Relaxed point defects in In4Al2O9 (Cmcm)

Each is one defect in a periodic cell, named by the atoms that it adds and removes. Nearby atoms may have rearranged, and its site needn't be the most stable one. Unless it was free, the lattice is the bulk crystal's, which may come from another functional.

O in place of one In atom (Al12In23O55, charge +2, atomic moments summing to 2.6 μB), loosely relaxed in r2SCAN:
90
Lattice="-9.9629 0 0 -4.9815 8.6313 0 0 0 -12.1834" pbc="T T T"
In -9.976 5.744 -12.172
In -6.681 5.741 -12.18
In -13.26 5.757 -12.151
In -4.997 2.879 -12.142
In -5.006 8.61 -12.146
O -4.995 4.801 -11.178
O -9.97 7.675 -11.213
O -3.292 1.912 -11.084
O -8.308 4.744 -11.062
O -11.625 4.766 -11.085
O -6.616 7.683 -11.055
O -6.689 1.918 -11.047
O -13.314 7.705 -11.045
O -10.178 2.04 -10.888
O -10.337 2.427 -9.507
Al -3.302 1.834 -9.165
O -4.908 2.631 -9.174
O -1.714 2.923 -9.186
Al -11.566 4.834 -9.157
O -9.942 5.562 -9.162
O -13.054 5.828 -9.162
O -6.778 0.075 -9.119
O -3.138 0.067 -9.144
Al -6.54 1.859 -9.126
O -7.799 3.123 -9.119
Al -8.302 4.84 -9.13
In -5 4.797 -9.124
O -6.855 5.873 -9.134
Al -13.204 7.628 -9.123
Al -6.681 7.639 -9.12
In -9.944 7.659 -9.143
O -4.96 8.136 -9.136
O -6.626 1.924 -7.217
O -3.282 1.93 -7.248
O -11.616 4.768 -7.237
O -8.312 4.759 -7.212
O -13.296 7.666 -7.214
O -6.609 7.685 -7.204
O -9.934 1.885 -7.084
O -4.976 4.791 -7.071
O -9.945 7.66 -7.072
In -3.269 0.005 -6.106
In -8.244 2.869 -6.1
In -4.965 2.881 -6.077
In -1.692 2.871 -6.136
In -13.233 5.74 -6.084
In -9.964 5.745 -6.085
In -6.681 5.743 -6.086
In -11.658 8.626 -6.119
In -4.974 8.618 -6.074
O -4.979 0.953 -5.119
O -9.966 3.813 -5.117
O -4.979 6.707 -5.103
O -8.292 0.957 -5
O -1.663 0.974 -4.994
O -6.655 3.83 -4.997
O -3.293 3.82 -5.003
O -11.622 6.726 -4.997
O -8.296 6.715 -4.998
Al -8.329 0.969 -3.051
O -4.989 3.092 -3.084
Al -3.338 3.84 -3.061
O -13.097 5.641 -3.069
O -9.969 0.226 -3.047
In -4.993 0.962 -3.046
Al -1.658 0.962 -3.048
O -8.119 2.76 -3.019
O -1.866 2.765 -2.982
In -9.971 3.832 -3.047
Al -6.644 3.832 -3.048
O -6.844 5.636 -3.042
O -9.972 5.975 -3.033
Al -11.641 6.713 -3.039
Al -8.303 6.709 -3.046
In -4.987 6.704 -3.036
O -11.852 8.529 -2.989
O -8.108 8.523 -3.014
O -1.622 0.961 -1.055
O -6.632 3.83 -1.096
O -3.39 3.867 -1.11
O -11.649 6.707 -1.08
O -8.303 6.699 -1.074
O -8.392 0.997 -1.006
O -5.003 0.974 -0.973
O -9.966 3.79 -0.96
O -4.985 6.715 -0.974
In -1.78 2.908 -0.108
In -8.244 2.902 -0.01
In -11.682 8.629 -0.009
In -8.267 8.628 -0.002

O in place of one In atom (Al12In23O55, charge -2, atomic moments summing to 0.9 μB), loosely relaxed in r2SCAN:
90
Lattice="-9.9629 0 0 -4.9815 8.6313 0 0 0 -12.1834" pbc="T T T"
In -6.687 0.008 -12.161
In -1.792 2.937 -12.162
In -13.237 5.775 -12.152
In -3.255 -0.001 -12.135
In -8.2 2.917 -12.15
In -6.657 5.759 -12.11
O -4.943 4.777 -11.188
O -9.964 7.669 -11.202
O -6.613 1.906 -11.135
O -3.387 1.889 -11.118
O -8.327 4.83 -11.127
O -11.575 4.854 -11.131
O -13.32 7.694 -11.131
O -6.576 7.688 -11.106
O -9.445 1.667 -10.778
O -10.716 1.997 -10.458
O -6.835 0.112 -9.191
O -3.132 0.082 -9.194
O -6.788 5.834 -9.19
O -13.018 5.981 -9.179
Al -6.703 1.913 -9.124
Al -3.378 1.891 -9.125
O -5.049 2.545 -9.103
O -7.935 3.107 -9.144
O -2.518 3.377 -9.126
In -4.798 4.694 -9.131
Al -8.267 4.795 -9.126
Al -11.624 4.863 -9.122
O -9.941 5.553 -9.134
Al -6.621 7.636 -9.131
Al -13.303 7.723 -9.133
In -9.974 7.682 -9.112
O -4.99 8.17 -8.914
O -3.336 1.833 -7.166
O -11.58 4.845 -7.158
O -8.303 4.836 -7.165
O -6.777 7.604 -7.167
O -6.653 1.862 -7.15
O -10.004 1.968 -7.13
O -4.946 4.787 -7.076
O -13.164 7.647 -7.144
O -9.975 7.691 -7.037
In -0.014 0.008 -6.457
In -8.326 2.848 -6.22
In -1.679 2.854 -6.182
In -4.989 2.854 -6.138
In -6.683 5.734 -6.079
In -13.213 5.754 -6.066
In -9.95 5.759 -6.075
In -6.694 0.004 -6.001
In -8.262 8.617 -6.024
O -4.981 6.759 -5.165
O -4.98 0.966 -5.058
O -9.964 3.853 -5.069
O -1.654 0.94 -4.981
O -8.335 0.96 -4.98
O -6.647 3.816 -5.008
O -3.306 3.81 -5.004
O -11.584 6.703 -4.92
O -8.333 6.709 -4.918
Al -8.311 0.968 -3.094
Al -1.648 0.964 -3.104
Al -6.637 3.84 -3.079
Al -3.323 3.836 -3.079
O -13.099 5.641 -3.073
O -6.826 5.64 -3.068
In -4.984 6.727 -3.105
O -9.967 0.228 -2.974
In -4.978 0.957 -3.025
O -8.095 2.769 -3.019
O -1.867 2.757 -3.015
O -4.981 3.105 -3.041
In -9.958 3.803 -3.022
Al -11.623 6.708 -3.027
Al -8.293 6.709 -3.017
O -11.831 8.522 -3.029
O -8.085 8.525 -2.991
O -9.956 5.948 -2.935
O -8.315 0.996 -1.089
O -6.624 3.872 -1.11
O -3.341 3.869 -1.122
O -11.645 6.729 -1.111
O -8.26 6.726 -1.088
O -4.973 0.936 -0.996
O -1.605 1.017 -1.025
O -4.981 6.666 -1.035
O -9.968 3.731 -0.93
In -4.959 8.59 -0.095
In -4.991 2.875 -0.026
In -9.95 5.768 -0.045

O in place of one In atom (Al12In23O55, charge -4, atomic moments summing to 0.9 μB), loosely relaxed in r2SCAN:
90
Lattice="-9.9629 0 0 -4.9815 8.6313 0 0 0 -12.1834" pbc="T T T"
In -6.635 5.776 -12.174
O -4.903 4.693 -11.32
O -9.957 1.988 -11.2
O -9.779 7.591 -11.198
O -6.652 7.783 -11.195
O -3.271 1.945 -11.072
O -11.578 4.781 -11.087
O -8.254 4.811 -11.106
O -6.58 2.155 -11.02
O -13.403 7.681 -11.047
O -4.933 6.772 -9.805
Al -6.609 1.942 -9.211
Al -3.268 1.898 -9.16
Al -8.279 4.815 -9.165
In -4.867 4.821 -9.233
In -9.961 7.705 -9.215
Al -6.453 7.688 -9.246
O -6.856 0.14 -9.113
O -3.044 0.113 -9.124
In -9.929 2.15 -9.118
O -4.916 2.647 -9.057
O -8.059 3.046 -9.099
O -1.859 3.035 -9.109
Al -11.532 4.801 -9.133
O -9.911 5.508 -9.112
Al -13.388 7.672 -9.137
O -12.828 5.904 -9.042
O -6.923 5.878 -9.036
O -9.935 0.183 -8.892
O -6.628 1.939 -7.189
O -3.257 1.907 -7.183
O -4.907 4.795 -7.15
O -13.283 7.657 -7.188
O -6.581 7.682 -7.211
O -11.54 4.763 -7.129
O -8.309 4.773 -7.142
O -9.937 7.684 -7.135
O -9.92 2.079 -6.999
In -6.667 0.01 -6.168
In -3.238 0 -6.151
In -9.938 0.052 -6.22
In -4.945 2.869 -6.179
In -6.637 5.768 -6.228
In -13.203 5.755 -6.12
In -9.923 5.775 -6.08
In -11.63 2.898 -6.022
In -8.214 2.903 -5.995
O -4.962 6.725 -5.174
O -4.967 0.947 -5.13
O -8.244 6.74 -5.056
O -8.28 0.936 -5.026
O -1.635 0.962 -5.028
O -3.329 3.823 -5.028
O -9.931 3.889 -5.035
O -6.547 3.883 -5.05
O -11.593 6.742 -5.031
O -8.052 2.787 -3.209
O -13.108 5.639 -3.19
O -9.908 6.025 -3.154
O -9.966 0.201 -3.136
In -5.002 0.927 -3.066
Al -1.64 0.969 -3.082
O -1.816 2.783 -3.139
O -4.961 3.104 -3.098
Al -3.305 3.833 -3.065
Al -6.596 3.858 -3.09
O -6.799 5.654 -3.13
Al -8.252 6.73 -3.094
In -4.963 6.719 -3.106
O -11.847 8.491 -3.057
O -8.071 8.521 -3.125
Al -8.306 0.966 -3.038
In -9.914 3.868 -3
Al -11.612 6.693 -3.035
O -1.638 1.011 -1.178
O -8.485 1.125 -1.231
O -3.266 3.838 -1.179
O -6.643 3.869 -1.189
O -11.597 6.424 -1.233
O -8.238 6.697 -1.186
O -4.776 1.04 -1.088
O -9.902 3.856 -0.988
O -4.948 6.728 -1.035
In -9.907 0.072 -0.083
In -4.983 2.814 -0.071
In -3.297 0.019 -0.047
In -8.178 2.826 -0.007
In -1.688 2.899 -0.033
In -13.179 5.808 -0.014
In -9.945 5.807 -0.042

Al in place of one O atom (Al13In24O53, charge +1), loosely relaxed in r2SCAN:
90
Lattice="-9.9629 0 0 -4.9815 8.6313 0 0 0 -12.1834" pbc="T T T"
In -9.962 0.004 -12.103
In -6.684 0.011 -12.109
In -3.283 0.01 -12.127
In -4.985 2.873 -12.108
In -13.257 5.768 -12.121
In -6.665 5.768 -12.107
O -9.961 7.628 -11.342
O -9.961 2.231 -11.228
O -11.453 4.775 -11.172
O -8.468 4.773 -11.171
O -4.973 4.8 -11.158
O -6.705 1.937 -11.139
O -3.272 1.929 -11.144
O -13.305 7.67 -11.053
O -6.623 7.675 -11.052
Al -9.958 3.989 -10.662
O -6.773 0.07 -9.167
O -3.154 0.083 -9.154
O -4.988 2.628 -9.207
O -13.071 5.848 -9.165
O -6.805 5.846 -9.168
In -9.916 7.31 -9.156
O -4.971 8.495 -9.15
Al -6.6 1.858 -9.134
Al -3.381 1.852 -9.131
O -7.94 3.022 -9.065
O -2.044 2.999 -9.067
In -4.962 4.754 -9.087
Al -13.254 7.689 -9.109
Al -6.646 7.69 -9.107
In -9.971 2.007 -9.013
Al -11.661 4.743 -8.929
Al -8.256 4.793 -8.925
O -6.612 1.899 -7.174
O -3.366 1.9 -7.166
O -13.294 7.657 -7.178
O -6.624 7.656 -7.176
O -11.578 4.838 -7.128
O -8.332 4.845 -7.122
O -9.967 1.912 -6.977
O -4.975 4.791 -7.026
O -9.968 7.699 -7.002
In -6.671 0.009 -6.106
In -3.296 0.008 -6.108
In -8.237 2.868 -6.113
In -1.733 2.865 -6.104
In -4.985 2.865 -6.048
In -13.25 5.768 -6.021
In -9.961 5.818 -6.017
In -6.67 5.77 -6.016
In -4.981 8.626 -6.035
O -4.987 0.972 -5.07
O -9.965 3.853 -5.116
O -4.979 6.723 -5.058
O -8.287 0.988 -4.976
O -1.685 0.982 -4.975
O -6.679 3.827 -4.977
O -3.285 3.83 -4.975
O -11.625 6.715 -4.95
O -8.302 6.723 -4.95
O -9.967 0.23 -3.095
Al -8.306 0.939 -3.076
Al -1.665 0.939 -3.076
O -4.983 3.12 -3.08
In -9.966 3.836 -3.11
Al -6.618 3.862 -3.066
Al -3.347 3.861 -3.065
O -13.114 5.652 -3.091
O -6.817 5.651 -3.099
Al -11.674 6.748 -3.072
Al -8.255 6.749 -3.071
O -11.822 8.539 -3.056
In -4.989 0.975 -3.03
In -4.984 6.726 -2.985
O -8.118 8.542 -3.044
O -8.093 2.764 -2.918
O -1.876 2.761 -2.923
O -9.964 6.027 -2.919
O -8.351 0.867 -1.107
O -1.614 0.87 -1.106
O -9.965 3.874 -1.061
O -6.569 3.925 -1.109
O -3.395 3.918 -1.11
O -11.775 6.764 -1.146
O -8.148 6.757 -1.145
O -4.992 0.999 -0.986
O -4.984 6.724 -0.94
In -9.964 5.951 -0.486
In -8.162 2.816 -0.346
In -1.802 2.815 -0.335

Al in place of one O atom (Al13In24O53, charge +3), loosely relaxed in r2SCAN:
90
Lattice="-9.9629 0 0 -4.9815 8.6313 0 0 0 -12.1834" pbc="T T T"
In -4.984 2.858 -12.112
In -13.254 5.731 -12.12
In -6.677 5.729 -12.116
In -11.67 8.619 -12.118
In -8.257 8.617 -12.118
O -11.44 4.703 -11.347
O -8.493 4.7 -11.334
O -9.961 7.521 -11.24
O -6.711 1.936 -11.118
O -3.251 1.936 -11.122
O -4.981 4.794 -11.138
O -13.304 7.645 -11.057
O -6.623 7.643 -11.056
Al -9.971 4.115 -10.629
In -9.956 1.838 -9.322
O -6.82 0.105 -9.187
O -3.136 0.109 -9.187
O -4.979 2.639 -9.21
O -9.967 5.18 -9.154
O -13.027 5.838 -9.186
O -6.894 5.835 -9.185
In -9.959 7.669 -9.196
Al -6.63 1.922 -9.144
Al -3.327 1.924 -9.148
O -8.02 3.079 -9.075
O -1.934 3.085 -9.087
In -4.979 4.775 -9.079
Al -13.263 7.648 -9.108
Al -6.659 7.648 -9.112
O -4.979 8.356 -9.097
Al -11.725 4.777 -8.708
Al -8.202 4.775 -8.717
O -9.962 1.911 -7.202
O -6.619 1.884 -7.216
O -3.337 1.887 -7.219
O -9.962 7.545 -7.157
O -13.248 7.607 -7.192
O -6.675 7.608 -7.194
O -11.631 4.834 -6.981
O -8.298 4.836 -6.987
O -4.98 4.798 -7.029
In -4.982 8.624 -6.198
In -8.26 2.8 -6.13
In -4.981 2.836 -6.078
In -1.703 2.799 -6.125
In -11.654 8.609 -6.131
In -8.273 8.609 -6.135
In -13.269 5.744 -5.906
In -6.66 5.746 -5.914
In -9.963 5.765 -5.926
O -4.981 0.888 -5.133
O -9.964 3.761 -5.118
O -4.985 6.768 -5.077
O -8.321 0.941 -5.019
O -1.648 0.939 -5.018
O -6.664 3.762 -4.987
O -3.302 3.758 -4.984
O -11.586 6.744 -4.936
O -8.343 6.746 -4.937
Al -8.313 0.921 -3.117
Al -1.655 0.919 -3.119
O -4.985 3.043 -3.092
In -9.965 3.739 -3.112
Al -6.607 3.819 -3.088
Al -3.363 3.819 -3.086
O -13.116 5.627 -3.148
O -6.82 5.625 -3.146
Al -11.674 6.732 -3.065
Al -8.257 6.732 -3.065
O -9.965 0.219 -3.04
In -4.985 0.932 -3.043
In -4.987 6.714 -3.009
O -11.829 8.533 -3.04
O -8.104 8.534 -3.034
O -8.075 2.722 -2.93
O -1.896 2.718 -2.926
O -9.965 5.942 -2.901
O -8.365 0.872 -1.053
O -1.599 0.869 -1.051
O -9.964 3.679 -1.054
O -6.535 3.905 -1.138
O -3.436 3.905 -1.14
O -11.765 6.756 -1.149
O -8.164 6.753 -1.148
O -4.985 6.655 -0.965
O -4.984 0.926 -0.949
In -9.965 5.872 -0.553
In -1.844 2.822 -0.356
In -8.123 2.823 -0.349
In -4.982 8.533 -0.003

Al in place of one O atom (Al13In24O53, charge +5), loosely relaxed in r2SCAN:
90
Lattice="-9.9629 0 0 -4.9815 8.6313 0 0 0 -12.1834" pbc="T T T"
In -3.29 0.063 -12.175
In -1.722 2.92 -12.181
In -13.241 5.801 -12.168
O -6.633 1.985 -11.375
O -9.889 1.966 -11.305
O -4.997 4.796 -11.263
O -9.999 7.708 -11.218
O -3.388 1.985 -11.118
O -11.578 4.848 -11.131
O -13.285 7.747 -11.106
O -6.61 7.746 -11.14
Al -6.574 1.947 -9.646
O -6.915 5.845 -9.44
In -10.265 1.764 -9.34
O -8.001 3.131 -9.334
O -9.877 5.536 -9.306
O -3.131 0.147 -9.22
O -6.865 0.277 -9.176
Al -3.389 1.944 -9.191
O -1.92 3.027 -9.222
Al -11.594 4.827 -9.206
In -4.951 4.821 -9.21
O -13.056 5.901 -9.181
Al -13.271 7.718 -9.195
In -9.997 7.748 -9.169
Al -6.695 7.655 -9.218
O -5.066 2.65 -9.113
O -5.025 8.365 -9.105
Al -8.297 4.947 -8.966
Al -8.25 2.843 -7.629
O -3.31 1.932 -7.26
O -9.761 2.029 -7.311
O -6.717 7.554 -7.294
O -13.243 7.708 -7.253
O -8.276 4.583 -7.21
O -11.536 4.786 -7.25
O -5.041 4.814 -7.156
O -9.979 7.652 -7.127
O -6.909 2.081 -6.893
In -4.995 8.603 -6.266
In -4.953 2.902 -6.181
In -13.235 5.751 -6.166
In -8.261 8.629 -6.16
In -1.705 2.887 -6.129
In -9.987 5.758 -6.063
In -11.676 8.604 -6.074
In -6.646 5.766 -6.029
O -4.999 0.996 -5.187
O -4.951 6.744 -5.188
O -1.592 0.963 -5.14
In -8.141 2.803 -5.114
O -9.951 3.816 -5.068
O -3.344 3.84 -5.05
O -11.621 6.696 -5.032
O -8.321 6.661 -5.045
O -8.392 0.788 -4.915
O -6.474 3.951 -4.843
In -4.958 0.966 -3.114
Al -1.669 0.965 -3.069
O -1.874 2.764 -3.129
Al -3.321 3.87 -3.098
O -13.089 5.656 -3.14
Al -11.643 6.733 -3.114
Al -8.301 6.731 -3.083
In -4.948 6.738 -3.127
O -11.781 8.529 -3.107
O -8.096 8.516 -3.119
O -10.013 0.216 -3.001
Al -8.33 0.831 -3.009
O -8.1 2.771 -2.997
In -10.1 3.915 -2.983
O -6.818 5.73 -3.013
O -9.965 6.014 -3.025
O -4.97 3.122 -2.88
Al -6.568 3.954 -2.933
O -8.299 0.884 -1.18
O -11.696 6.749 -1.182
O -4.963 0.939 -1.055
O -1.693 1.03 -1.117
O -3.224 3.927 -1.148
O -6.724 3.977 -1.058
O -4.911 6.741 -1.053
O -8.309 6.687 -1.017
O -9.885 3.93 -0.931
In -8.267 2.769 -0.299
In -4.91 2.933 -0.241
In -0.014 0.022 -0.116
In -10.084 5.889 -0.149
In -6.568 5.891 -0.088
In -11.654 8.614 -0.106

Al in place of one O atom (Al13In24O53, charge -1), loosely relaxed in r2SCAN:
90
Lattice="-9.9629 0 0 -4.9815 8.6313 0 0 0 -12.1834" pbc="T T T"
In -4.983 2.863 -12.167
In -13.257 5.76 -12.171
In -6.668 5.762 -12.17
In -9.972 0.134 -12.05
In -11.664 8.604 -12.129
In -8.262 8.611 -12.114
O -11.448 4.746 -11.29
O -8.482 4.807 -11.27
O -9.969 7.531 -11.254
O -4.974 4.78 -11.174
O -6.674 1.909 -11.096
O -3.281 1.926 -11.1
O -13.211 7.6 -11.035
O -6.713 7.597 -11.032
Al -9.957 4.177 -10.558
In -10.005 1.924 -9.329
O -4.981 2.609 -9.157
In -9.945 7.653 -9.175
O -6.82 0.118 -9.136
O -3.118 0.134 -9.146
Al -6.614 1.914 -9.125
Al -3.348 1.919 -9.121
O -7.833 3.165 -9.052
In -4.973 4.75 -9.109
O -9.973 5.261 -9.106
O -13.073 5.876 -9.119
O -6.829 5.873 -9.113
Al -13.266 7.673 -9.125
Al -6.644 7.675 -9.127
O -4.971 8.371 -9.124
O -2.133 3.171 -9.036
Al -11.749 4.823 -8.722
Al -8.17 4.823 -8.748
O -9.965 1.933 -7.187
O -6.619 1.867 -7.174
O -3.346 1.867 -7.169
O -13.266 7.637 -7.175
O -6.657 7.644 -7.181
O -9.961 7.591 -7.095
O -4.973 4.795 -7.04
O -11.628 4.856 -6.984
O -8.301 4.856 -7.006
In -9.962 0.02 -6.177
In -8.252 2.825 -6.127
In -4.983 2.844 -6.077
In -1.714 2.825 -6.115
In -11.658 8.608 -6.082
In -8.267 8.61 -6.077
In -6.632 5.764 -5.972
In -3.331 5.767 -5.951
In -9.96 5.771 -5.938
O -4.986 0.924 -5.105
O -9.96 3.771 -5.147
O -8.328 0.955 -5.015
O -1.633 0.956 -5.018
O -6.64 3.802 -4.988
O -3.33 3.801 -4.984
O -11.618 6.699 -4.952
O -8.301 6.695 -4.957
O -4.988 6.789 -5.045
O -11.803 8.511 -3.163
O -8.133 8.516 -3.185
Al -8.28 0.945 -3.094
Al -1.694 0.951 -3.1
In -9.963 3.765 -3.127
Al -6.62 3.834 -3.068
Al -3.349 3.838 -3.067
O -13.134 5.643 -3.095
O -6.802 5.636 -3.09
Al -11.67 6.726 -3.084
Al -8.257 6.732 -3.089
O -9.969 0.296 -3.031
In -4.987 0.939 -3.027
O -8.076 2.756 -3.03
O -1.89 2.764 -3.044
O -4.984 3.077 -3.041
O -9.962 5.988 -2.96
In -4.989 6.792 -2.962
O -8.149 0.876 -1.21
O -1.842 0.897 -1.222
O -11.743 6.759 -1.185
O -8.178 6.781 -1.193
O -9.966 3.759 -1.074
O -6.611 3.872 -1.106
O -3.36 3.878 -1.117
O -4.982 0.93 -0.953
O -4.98 6.799 -0.906
In -9.953 5.875 -0.538
In -8.211 2.751 -0.227
In -1.758 2.76 -0.245

Al in place of one O atom (Al13In24O53, charge -3), loosely relaxed in r2SCAN:
90
Lattice="-9.9629 0 0 -4.9815 8.6313 0 0 0 -12.1834" pbc="T T T"
In -13.248 5.738 -12.118
In -6.706 5.721 -12.097
In -11.68 8.618 -12.075
In -8.229 8.615 -12.102
In -9.93 0.131 -12.024
O -9.936 7.636 -11.244
O -4.988 4.753 -11.147
O -3.469 1.824 -11.043
O -6.59 1.884 -11.045
Al -10.156 4.046 -10.99
O -8.502 4.827 -10.968
O -11.457 5.249 -10.957
O -13.228 7.593 -11.004
O -6.679 7.604 -11.013
In -9.909 1.967 -9.431
In -9.939 7.601 -9.155
O -6.805 0.069 -9.128
O -3.123 0.095 -9.103
Al -6.593 1.872 -9.083
Al -3.358 1.905 -9.13
O -2.184 3.194 -9.1
In -5.005 4.733 -9.078
O -6.826 5.858 -9.114
Al -13.285 7.663 -9.092
Al -6.639 7.657 -9.096
O -4.987 2.616 -9.042
O -7.819 3.098 -8.954
Al -8.259 4.791 -9.001
O -13.177 5.88 -9.038
O -4.979 8.339 -9.027
Al -11.724 4.874 -8.944
O -9.974 5.445 -8.947
O -3.321 1.848 -7.164
O -9.972 1.941 -7.229
O -6.595 1.795 -7.135
O -11.675 4.831 -7.1
O -8.261 4.836 -7.116
O -13.236 7.65 -7.136
O -6.667 7.623 -7.149
O -9.958 7.655 -7.066
O -4.987 4.778 -7.007
In -9.961 0.018 -6.22
In -8.256 2.845 -6.219
In -1.691 2.85 -6.177
In -4.973 2.827 -6.093
In -9.955 5.73 -6.123
In -8.252 8.603 -6.052
In -6.656 5.731 -5.978
In -3.319 5.739 -5.985
In -11.654 8.591 -5.998
O -4.954 0.936 -5.086
O -9.96 3.806 -5.13
O -8.358 0.989 -5.046
O -1.614 0.985 -5.029
O -6.655 3.77 -4.992
O -3.309 3.772 -4.976
O -11.585 6.622 -4.992
O -8.33 6.653 -4.984
O -4.986 6.77 -5.043
O -11.805 8.5 -3.299
O -8.111 8.509 -3.236
O -9.955 0.272 -3.055
Al -8.279 0.941 -3.137
Al -1.669 0.942 -3.113
In -9.954 3.83 -3.072
Al -6.642 3.812 -3.056
Al -3.343 3.826 -3.055
O -13.121 5.631 -3.123
O -6.814 5.615 -3.107
Al -11.67 6.722 -3.126
Al -8.252 6.729 -3.114
In -4.983 0.927 -3.03
O -8.103 2.746 -3.037
O -1.857 2.761 -2.987
O -4.994 3.079 -3.048
O -9.962 6.079 -2.952
In -4.986 6.763 -2.941
O -8.067 0.817 -1.288
O -1.816 0.793 -1.248
O -11.799 6.8 -1.22
O -8.117 6.803 -1.196
O -6.644 3.838 -1.083
O -3.405 3.886 -1.125
O -4.984 0.901 -0.991
O -9.677 4.086 -1.024
O -4.989 6.75 -0.885
In -9.964 6.084 -0.545
In -8.238 2.633 -0.173
In -1.799 2.642 -0.187
In -5.001 2.851 -0.001

Al in place of one O atom (Al13In24O53, charge +2, atomic moments summing to 0.6 μB), loosely relaxed in r2SCAN:
90
Lattice="-9.9629 0 0 -4.9815 8.6313 0 0 0 -12.1834" pbc="T T T"
In -6.684 0.013 -12.114
In -3.279 0.013 -12.126
In -4.982 2.876 -12.103
In -13.263 5.77 -12.127
In -6.662 5.77 -12.12
In -4.981 8.617 -12.109
O -9.96 7.617 -11.309
O -9.959 2.249 -11.156
O -4.977 4.805 -11.155
O -6.705 1.942 -11.125
O -3.262 1.937 -11.128
O -11.464 4.783 -11.131
O -8.456 4.783 -11.135
O -13.296 7.67 -11.052
O -6.63 7.674 -11.052
Al -9.958 4.006 -10.694
O -6.778 0.072 -9.165
O -3.164 0.079 -9.155
O -4.981 2.633 -9.21
O -13.084 5.84 -9.163
O -6.818 5.839 -9.166
In -9.942 7.379 -9.165
O -4.975 8.433 -9.161
Al -6.612 1.869 -9.139
Al -3.352 1.867 -9.138
O -8.046 2.985 -9.088
O -1.919 2.973 -9.091
In -4.973 4.759 -9.087
Al -13.252 7.671 -9.11
Al -6.66 7.672 -9.109
In -9.963 1.887 -9.022
Al -11.686 4.755 -8.934
Al -8.234 4.776 -8.93
O -6.624 1.921 -7.197
O -3.342 1.924 -7.193
O -13.291 7.661 -7.183
O -6.628 7.659 -7.182
O -11.58 4.835 -7.14
O -8.336 4.84 -7.136
O -9.964 1.918 -6.996
O -4.978 4.797 -7.029
O -9.965 7.675 -7.045
In -6.671 0.015 -6.124
In -3.293 0.015 -6.128
In -8.242 2.87 -6.098
In -4.983 2.869 -6.057
In -1.722 2.869 -6.093
In 0 0 -6.027
In -13.25 5.771 -6.019
In -9.962 5.809 -6.011
In -6.673 5.772 -6.013
O -4.984 0.963 -5.095
O -9.964 3.853 -5.102
O -4.98 6.726 -5.065
O -8.282 0.989 -4.98
O -1.687 0.987 -4.979
O -6.677 3.826 -4.978
O -3.286 3.83 -4.978
O -11.618 6.728 -4.959
O -8.31 6.734 -4.959
O -9.966 0.231 -3.098
Al -8.308 0.942 -3.076
Al -1.662 0.943 -3.076
O -4.983 3.113 -3.079
In -9.966 3.836 -3.088
Al -6.618 3.864 -3.067
Al -3.348 3.864 -3.067
O -13.111 5.655 -3.092
O -6.822 5.653 -3.099
Al -11.675 6.754 -3.076
Al -8.255 6.755 -3.077
In -4.987 0.976 -3.037
In -4.985 6.727 -2.992
O -11.819 8.547 -3.046
O -8.117 8.55 -3.039
O -8.1 2.768 -2.908
O -1.87 2.766 -2.911
O -9.965 6.021 -2.912
O -8.362 0.873 -1.093
O -1.601 0.876 -1.093
O -6.567 3.924 -1.107
O -3.397 3.921 -1.106
O -11.772 6.769 -1.14
O -8.153 6.766 -1.141
O -4.988 0.99 -0.974
O -9.965 3.873 -1.01
O -4.984 6.72 -0.947
In -9.963 5.967 -0.493
In -8.15 2.813 -0.34
In -1.813 2.814 -0.331

Al in place of one O atom (Al13In24O53, charge +4, atomic moments summing to 0.6 μB), loosely relaxed in r2SCAN:
90
Lattice="-9.9629 0 0 -4.9815 8.6313 0 0 0 -12.1834" pbc="T T T"
In -3.288 0.062 -12.18
In -13.242 5.797 -12.175
O -6.61 1.963 -11.368
O -9.916 1.954 -11.3
O -4.986 4.781 -11.251
O -9.998 7.721 -11.212
O -3.384 1.983 -11.109
O -11.594 4.831 -11.118
O -13.284 7.746 -11.111
O -6.618 7.758 -11.121
Al -6.567 1.933 -9.644
O -6.885 5.86 -9.379
In -10.268 1.768 -9.335
O -7.994 3.107 -9.341
O -9.899 5.547 -9.273
O -3.129 0.151 -9.197
O -6.869 0.271 -9.16
Al -3.39 1.942 -9.184
O -1.928 3.028 -9.192
Al -11.605 4.829 -9.203
In -4.948 4.819 -9.205
O -13.058 5.909 -9.17
Al -13.273 7.719 -9.199
In -9.995 7.747 -9.166
Al -6.688 7.664 -9.206
O -5.066 2.64 -9.092
O -5.019 8.368 -9.093
Al -8.297 4.938 -9.046
Al -8.246 2.858 -7.639
O -9.753 2.037 -7.307
O -8.275 4.599 -7.255
O -6.706 7.579 -7.276
O -3.312 1.931 -7.245
O -11.549 4.793 -7.242
O -13.246 7.707 -7.246
O -5.03 4.816 -7.15
O -9.981 7.666 -7.123
O -6.914 2.082 -6.895
In -4.99 8.603 -6.256
In -4.954 2.904 -6.178
In -13.238 5.758 -6.151
In -3.276 0.001 -6.144
In -1.703 2.894 -6.132
In -9.985 5.764 -6.081
In -11.677 8.604 -6.077
In -6.648 5.768 -6.045
O -5.009 0.996 -5.189
O -4.957 6.743 -5.171
O -1.575 0.975 -5.143
In -8.147 2.794 -5.126
O -9.948 3.821 -5.089
O -3.339 3.849 -5.055
O -8.321 6.661 -5.066
O -11.62 6.702 -5.027
O -8.385 0.777 -4.905
O -6.476 3.947 -4.87
O -1.877 2.763 -3.153
O -8.091 8.529 -3.18
In -4.957 0.963 -3.116
Al -1.664 0.969 -3.075
Al -3.318 3.869 -3.104
O -13.091 5.661 -3.133
O -6.829 5.716 -3.053
O -9.96 6.014 -3.064
Al -11.634 6.727 -3.095
Al -8.299 6.741 -3.085
In -4.964 6.73 -3.098
O -11.788 8.524 -3.075
O -10.007 0.213 -2.992
Al -8.327 0.848 -2.987
O -8.093 2.772 -3.026
In -10.097 3.917 -3.004
Al -6.56 3.943 -2.957
O -4.958 3.112 -2.93
O -8.305 0.937 -1.157
O -3.233 3.919 -1.161
O -11.652 6.714 -1.16
O -4.955 0.942 -1.064
O -1.703 1.027 -1.134
O -6.675 3.94 -1.108
O -8.309 6.761 -1.094
O -9.937 3.896 -0.973
O -4.963 6.711 -1.025
In -8.265 2.848 -0.217
In -4.912 2.931 -0.242
In -0.023 0.013 -0.123
In -10.004 5.846 -0.086
In -11.653 8.607 -0.129
In -1.73 2.916 -0.011
In -6.658 5.84 -0.026
